Relaxed point defects in Cs2Cd3Te4 (Ibam)

Each is one defect in a periodic cell, named by the atoms that it adds and removes. Nearby atoms may have rearranged, and its site needn't be the most stable one. Unless it was free, the lattice is the bulk crystal's, which may come from another functional.

Sb in place of one Te atom (Cd18Cs12SbTe23, charge +1), relaxed in r2SCAN+rVV10:
54
Lattice="0 13.1239 0 10.0748 6.562 -7.7461 -10.0748 6.562 -7.7461" pbc="T T T"
Te -1.746 21.42 -13.534
Te 1.8 11.386 -13.381
Te -1.599 15.005 -13.215
Sb 1.748 18.715 -12.791
Cd -0.872 19.452 -11.863
Cd 3.413 22.649 -11.858
Cd 0.027 22.973 -11.836
Cd -3.112 13.126 -11.619
Cd 3.219 13.125 -11.599
Cd -3.34 16.658 -11.563
Cd -3.387 22.717 -11.625
Cd 0.145 16.455 -11.485
Cd 3.306 16.755 -11.461
Te 1.712 20.673 -10.649
Te -1.603 11.248 -10.004
Te 4.714 11.288 -9.977
Te -4.833 14.741 -9.98
Te -5.156 21.392 -9.907
Te 1.783 14.825 -9.838
Te 5.253 17.994 -9.838
Te -1.683 18.004 -9.697
Cs -8.518 8.096 -7.861
Cs 8.164 11.531 -7.92
Cs -8.258 14.79 -7.92
Cs -5.08 11.513 -7.802
Cs -1.502 14.67 -7.764
Cs 5.064 14.747 -7.812
Cs 8.546 18.144 -7.786
Cs 5.013 8.161 -7.678
Cs -4.993 18.068 -7.716
Cs 1.819 18.065 -7.671
Cs -1.891 8.163 -7.617
Cs 1.579 11.58 -7.598
Te -4.768 14.791 -5.699
Te 1.546 8.243 -5.638
Te -1.848 11.413 -5.582
Te 4.97 11.431 -5.564
Te -1.526 4.848 -5.524
Te 5.234 4.955 -5.504
Te -5.376 8.358 -5.518
Te 1.886 14.905 -5.5
Cd -3.387 3.529 -3.886
Cd 0.023 6.564 -3.87
Cd 3.426 9.508 -3.947
Cd -3.421 9.579 -3.887
Cd 0.001 10.104 -3.929
Cd -3.373 13.109 -3.875
Cd 3.426 13.136 -3.891
Cd 3.401 3.638 -3.799
Cd 0.006 16.137 -3.826
Te 1.882 11.374 -2.274
Te -1.55 8.28 -2.238
Te -1.847 14.82 -2.179
Te 1.519 4.873 -2.089

Sb in place of one Te atom (Cd18Cs12SbTe23, charge +3), loosely relaxed in r2SCAN+rVV10:
54
Lattice="0 13.1239 0 10.0748 6.562 -7.7461 -10.0748 6.562 -7.7461" pbc="T T T"
Te -1.565 21.573 -13.564
Te 1.933 11.428 -13.449
Te -1.692 14.85 -13.371
Sb 2.185 19.202 -12.304
Cd 0.048 10.161 -11.843
Cd 3.31 13.24 -11.716
Cd -3.36 16.648 -11.692
Cd -0.733 19.872 -11.664
Cd -3.343 22.753 -11.669
Cd 3.396 22.82 -11.732
Cd -3.236 13.124 -11.608
Cd -0.129 15.683 -11.314
Cd 3.378 16.848 -11.24
Te 1.608 21.047 -10.172
Te -1.629 11.344 -9.983
Te 4.723 11.432 -9.96
Te -1.452 17.882 -9.968
Te -5.088 21.303 -10.03
Te -4.777 14.847 -9.924
Te 1.912 14.811 -9.784
Te 5.413 17.87 -9.595
Cs -5.02 11.428 -8.141
Cs -8.488 8.085 -7.99
Cs -8.342 14.75 -8.045
Cs -4.925 18.116 -7.85
Cs 8.686 18.167 -7.864
Cs 4.946 8.142 -7.728
Cs 8.275 11.553 -7.716
Cs 5.153 14.691 -7.652
Cs -1.898 8.164 -7.604
Cs 1.529 11.511 -7.595
Cs -1.561 14.611 -7.612
Cs 1.847 18.055 -7.628
Te -1.595 17.896 -5.655
Te 1.52 8.222 -5.627
Te -5.485 8.613 -5.57
Te -1.909 11.417 -5.552
Te 4.926 11.358 -5.648
Te 1.864 14.833 -5.569
Te 5.2 4.932 -5.49
Te -5.547 14.07 -5.407
Cd 3.41 13.075 -3.965
Cd 3.377 3.546 -3.853
Cd -0.005 6.504 -3.938
Cd 3.402 9.478 -3.941
Cd -3.44 9.556 -3.871
Cd -0.04 10.065 -3.932
Cd 0.018 16.08 -3.91
Cd -3.416 12.984 -3.738
Cd -3.175 3.95 -3.576
Te -1.594 8.172 -2.288
Te 1.865 11.366 -2.318
Te -1.935 14.887 -2.268
Te 1.48 4.806 -2.168

Sb in place of one Te atom (Cd18Cs12SbTe23, charge +2, atomic moments summing to 0.5 μB), relaxed in r2SCAN+rVV10:
54
Lattice="0 13.1239 0 10.0748 6.562 -7.7461 -10.0748 6.562 -7.7461" pbc="T T T"
Te -1.615 21.465 -13.504
Te 1.827 11.445 -13.352
Te -1.666 14.929 -13.309
Sb 2.188 19.2 -12.514
Cd -0.608 19.523 -11.883
Cd 0.046 9.967 -11.761
Cd 3.303 13.218 -11.657
Cd -3.404 16.67 -11.659
Cd 3.404 22.847 -11.708
Cd -3.187 13.111 -11.615
Cd -3.35 22.696 -11.622
Cd 3.35 16.905 -11.378
Cd -0.14 15.883 -11.242
Te 1.713 20.95 -10.3
Te -1.64 11.308 -9.969
Te 4.806 11.454 -9.956
Te -4.832 14.796 -9.98
Te -5.128 21.32 -9.956
Te -1.588 17.954 -9.874
Te 1.924 14.893 -9.797
Te 5.365 17.935 -9.686
Cs -5.052 11.5 -7.964
Cs -8.32 14.794 -7.997
Cs -8.502 8.083 -7.937
Cs 8.193 11.542 -7.896
Cs 8.623 18.126 -7.786
Cs 4.96 8.152 -7.722
Cs 5.151 14.733 -7.691
Cs -4.986 18.02 -7.728
Cs -1.932 8.132 -7.603
Cs 1.549 11.544 -7.64
Cs -1.593 14.63 -7.624
Cs 1.814 18.06 -7.628
Te -1.614 4.764 -5.573
Te 1.492 8.216 -5.648
Te -5.452 8.532 -5.569
Te -1.883 11.405 -5.571
Te 4.904 11.388 -5.64
Te 5.237 4.906 -5.498
Te -5.036 14.594 -5.531
Te 1.864 14.86 -5.535
Cd 3.375 9.481 -3.967
Cd -0.038 6.51 -3.913
Cd -3.45 9.571 -3.879
Cd -0.032 10.079 -3.929
Cd 3.406 13.097 -3.929
Cd 0.004 16.107 -3.859
Cd -3.404 3.514 -3.815
Cd 3.397 3.571 -3.827
Cd -3.355 13.039 -3.78
Te -1.582 8.23 -2.272
Te 1.864 11.364 -2.295
Te -1.854 14.836 -2.178
Te 1.508 4.851 -2.148

Sb in place of one Te atom (Cd48Cs32SbTe63, charge -1), relaxed in r2SCAN+rVV10:
144
Lattice="-13.433 13.1239 0 13.433 13.1239 0 0 13.1239 -15.4923" pbc="T T T"
Cs 4.902 18.066 -15.454
Cs -4.891 21.288 -15.46
Cs 1.791 21.288 -15.457
Cs -1.555 24.632 -15.465
Cs 5.162 24.641 -15.469
Cs -8.269 24.652 -15.474
Cs 1.553 27.845 -15.479
Cs -5.176 27.853 -15.474
Cs 8.287 27.852 -15.46
Cs -1.811 31.207 -15.483
Cs 4.922 31.21 -15.477
Cs -4.919 34.411 -15.471
Cs 1.806 34.423 -15.475
Cs -1.553 37.791 -15.464
Cs 1.554 14.736 -15.44
Cs -1.779 18.074 -15.418
Sb 1.559 18.006 -13.452
Te -1.862 14.803 -13.285
Te -5.184 17.975 -13.289
Te -8.24 21.396 -13.314
Te -1.544 21.402 -13.285
Te 5.188 21.389 -13.289
Te 1.834 24.547 -13.301
Te 8.541 24.53 -13.309
Te -11.593 24.552 -13.3
Te -4.901 24.563 -13.316
Te -8.508 27.905 -13.316
Te -1.834 27.954 -13.316
Te 4.883 27.959 -13.309
Te -5.192 31.109 -13.311
Te 1.522 31.105 -13.317
Te -1.525 34.519 -13.318
Cd 0.116 16.241 -11.766
Cd 3.316 16.833 -11.694
Cd 0.147 19.616 -11.7
Cd -0.002 10.148 -11.614
Cd -3.37 13.123 -11.606
Cd 3.346 13.187 -11.59
Cd -3.301 16.697 -11.588
Cd -6.709 19.694 -11.614
Cd 6.704 19.67 -11.592
Cd -10.071 22.7 -11.611
Cd -3.368 22.687 -11.612
Cd 3.348 22.669 -11.586
Cd 10.07 22.674 -11.609
Cd -0.011 23.225 -11.611
Cd 6.71 23.25 -11.606
Cd -6.722 23.274 -11.611
Cd -3.362 26.247 -11.611
Cd 3.363 26.246 -11.61
Cd -6.739 29.223 -11.613
Cd 0.001 29.238 -11.613
Cd 6.734 29.24 -11.606
Cd -3.363 29.822 -11.614
Cd 3.365 29.826 -11.614
Cd 0.003 32.818 -11.616
Te -1.844 11.405 -9.906
Te -4.889 14.825 -9.895
Te 1.814 14.835 -9.917
Te 5.229 17.95 -9.891
Te -8.238 17.988 -9.91
Te -1.524 18.028 -9.911
Te -11.907 21.395 -9.913
Te -5.207 21.408 -9.907
Te 1.514 21.421 -9.884
Te 8.242 21.388 -9.903
Te -8.556 24.549 -9.911
Te -1.832 24.557 -9.909
Te 4.894 24.558 -9.901
Te -4.869 27.961 -9.912
Te 1.844 27.963 -9.909
Te -1.514 31.107 -9.914
Cs 1.55 11.552 -7.773
Cs 5.132 14.728 -7.782
Cs -1.523 14.762 -7.827
Cs -4.878 18.086 -7.769
Cs 1.799 18.074 -7.829
Cs -8.529 21.294 -7.752
Cs -1.802 21.273 -7.791
Cs 4.894 21.272 -7.774
Cs 1.549 24.647 -7.752
Cs 8.267 24.65 -7.75
Cs -5.168 24.654 -7.755
Cs -8.263 14.731 -7.745
Cs -11.624 18.088 -7.738
Cs 8.521 18.082 -7.748
Cs 11.626 21.284 -7.742
Cs -1.553 27.848 -7.745
Te 1.517 8.278 -5.583
Te -1.839 11.42 -5.573
Te 4.875 11.418 -5.569
Te -4.877 14.833 -5.573
Te 1.832 14.837 -5.567
Te 8.544 14.827 -5.572
Te -8.231 17.98 -5.585
Te -1.52 17.978 -5.567
Te 5.187 17.977 -5.572
Te 11.899 17.978 -5.586
Te -5.199 21.39 -5.571
Te 1.516 21.386 -5.57
Te 8.231 21.391 -5.572
Te -1.844 24.535 -5.574
Te 4.873 24.534 -5.576
Te 1.831 27.943 -5.588
Cd 0.002 6.555 -3.883
Cd -3.358 9.548 -3.871
Cd 3.354 9.548 -3.869
Cd -6.718 10.136 -3.871
Cd -0.003 10.131 -3.868
Cd 6.713 10.131 -3.867
Cd -10.077 13.127 -3.875
Cd -3.358 13.126 -3.87
Cd 3.354 13.127 -3.869
Cd 10.077 13.127 -3.869
Cd -6.718 16.112 -3.871
Cd -0.002 16.114 -3.864
Cd 6.716 16.117 -3.866
Cd -10.078 16.698 -3.888
Cd -3.36 16.699 -3.867
Cd 3.354 16.696 -3.867
Cd 10.076 16.696 -3.87
Cd -6.72 19.681 -3.869
Cd -0.002 19.683 -3.864
Cd 6.714 19.681 -3.868
Cd -3.361 22.673 -3.869
Cd 3.354 22.672 -3.866
Cd 0 23.259 -3.873
Cd 0.004 29.238 -3.878
Te 1.522 4.852 -2.195
Te -1.52 8.258 -2.174
Te 5.193 8.264 -2.166
Te -4.879 11.415 -2.165
Te 1.837 11.415 -2.166
Te 8.553 11.418 -2.164
Te -8.56 14.834 -2.174
Te -1.837 14.827 -2.16
Te 4.883 14.828 -2.162
Te 11.601 14.835 -2.172
Te -5.197 17.979 -2.163
Te 1.525 17.982 -2.156
Te 8.245 17.981 -2.163
Te -1.521 21.398 -2.161
Te 5.201 21.395 -2.163
Te 1.836 24.546 -2.169

Sb in place of one Te atom (Cd48Cs32SbTe63, atomic moments summing to 0.4 μB), relaxed in r2SCAN+rVV10:
144
Lattice="-13.433 13.1239 0 13.433 13.1239 0 0 13.1239 -15.4923" pbc="T T T"
Cs 1.583 14.705 -15.46
Cs -4.943 21.304 -15.486
Cs -1.565 24.672 -15.49
Cs 5.178 24.661 -15.482
Cs 1.553 27.855 -15.481
Cs 8.302 27.864 -15.458
Cs -1.805 31.208 -15.481
Cs 4.912 31.205 -15.478
Cs -4.895 34.427 -15.468
Cs 1.801 34.408 -15.479
Cs -1.539 37.799 -15.456
Te -1.721 14.921 -13.255
Te -5.187 17.972 -13.298
Sb 1.67 18.171 -13.311
Te -8.243 21.382 -13.311
Te -1.587 21.423 -13.341
Te 5.218 21.412 -13.322
Te -11.598 24.531 -13.311
Te 1.828 24.545 -13.311
Te -4.909 24.567 -13.31
Te 8.587 24.578 -13.302
Te -8.517 27.873 -13.316
Te -1.834 27.954 -13.308
Te 4.882 27.952 -13.309
Te -5.193 31.095 -13.306
Te 1.518 31.099 -13.309
Te -1.527 34.512 -13.313
Cd 3.326 16.594 -11.68
Cd -0.136 19.639 -11.68
Cd 0.002 10.127 -11.612
Cd 3.34 13.112 -11.588
Cd -3.288 13.168 -11.62
Cd 0.133 16.318 -11.582
Cd -3.335 16.711 -11.584
Cd -6.711 19.687 -11.609
Cd 6.704 19.675 -11.612
Cd -10.075 22.666 -11.607
Cd -3.389 22.698 -11.606
Cd 3.355 22.668 -11.628
Cd 10.079 22.682 -11.608
Cd -0.018 23.231 -11.633
Cd -6.729 23.262 -11.611
Cd 6.734 23.274 -11.62
Cd -3.36 26.248 -11.61
Cd 3.357 26.246 -11.613
Cd -6.72 29.212 -11.617
Cd 0.002 29.231 -11.606
Cd 6.726 29.231 -11.608
Cd -3.356 29.818 -11.608
Cd 3.364 29.821 -11.613
Cd -0.004 32.808 -11.611
Te 5.155 17.946 -9.964
Te 1.507 21.316 -9.993
Te -1.831 11.413 -9.915
Te -4.872 14.817 -9.917
Te 1.823 14.791 -9.874
Te -8.233 17.976 -9.911
Te -11.911 21.385 -9.908
Te -5.203 21.397 -9.902
Te 8.234 21.388 -9.918
Te -8.561 24.527 -9.898
Te -1.825 24.542 -9.916
Te 4.875 24.525 -9.918
Te -4.87 27.958 -9.901
Te 1.846 27.955 -9.907
Te -1.518 31.101 -9.907
Te -1.568 18.018 -9.839
Cs -1.547 14.736 -7.76
Cs 5.152 14.728 -7.75
Cs 1.809 18.066 -7.754
Cs 8.506 18.083 -7.756
Cs 4.899 21.267 -7.76
Cs 1.551 24.619 -7.772
Cs 8.267 24.647 -7.76
Cs 1.545 11.507 -7.726
Cs -8.264 14.722 -7.746
Cs -11.626 18.078 -7.746
Cs -4.931 18.083 -7.72
Cs -8.534 21.276 -7.729
Cs -1.809 21.309 -7.73
Cs 11.618 21.287 -7.746
Cs -5.166 24.649 -7.741
Cs -1.549 27.852 -7.736
Te 1.518 8.253 -5.552
Te -1.847 11.42 -5.581
Te 4.879 11.419 -5.573
Te -4.884 14.828 -5.575
Te 1.829 14.837 -5.568
Te 8.553 14.832 -5.568
Te -8.258 17.979 -5.557
Te -1.522 17.981 -5.572
Te 5.191 17.978 -5.582
Te 11.912 17.978 -5.561
Te -5.197 21.398 -5.571
Te 1.517 21.393 -5.582
Te 8.226 21.396 -5.582
Te -1.842 24.549 -5.567
Te 4.87 24.536 -5.582
Te 1.828 27.957 -5.564
Cd -3.367 9.555 -3.882
Cd 3.36 9.559 -3.87
Cd -6.722 10.139 -3.877
Cd -0.004 10.144 -3.879
Cd 6.721 10.145 -3.871
Cd -3.358 13.129 -3.872
Cd 3.37 13.141 -3.879
Cd 10.079 13.132 -3.861
Cd -6.714 16.116 -3.872
Cd -0.002 16.116 -3.864
Cd 6.714 16.114 -3.873
Cd -3.355 16.694 -3.877
Cd 3.356 16.7 -3.874
Cd 10.073 16.693 -3.866
Cd -6.716 19.689 -3.872
Cd -0.004 19.688 -3.872
Cd 6.711 19.685 -3.88
Cd -3.359 22.675 -3.866
Cd 3.352 22.674 -3.876
Cd 0.001 23.266 -3.875
Cd 3.359 26.247 -3.876
Cd 0 29.236 -3.852
Cd -0.006 6.554 -3.848
Cd -10.082 16.691 -3.848
Te -1.528 8.285 -2.175
Te 5.204 8.28 -2.17
Te -4.883 11.42 -2.176
Te 1.833 11.444 -2.189
Te 8.56 11.422 -2.163
Te -8.543 14.819 -2.172
Te -1.837 14.832 -2.165
Te 4.887 14.839 -2.164
Te -5.182 17.986 -2.178
Te 1.526 17.989 -2.169
Te 8.235 17.985 -2.171
Te -1.512 21.405 -2.166
Te 5.189 21.389 -2.179
Te 1.837 24.545 -2.17
Te 1.518 4.847 -2.125
Te 11.599 14.833 -2.15
Cs 4.972 4.943 -0.009
Cs -1.835 4.985 -0.007
Cs 1.802 8.232 -0.049
Cs -8.268 11.494 -0.004
Cs -5.157 14.722 0.001
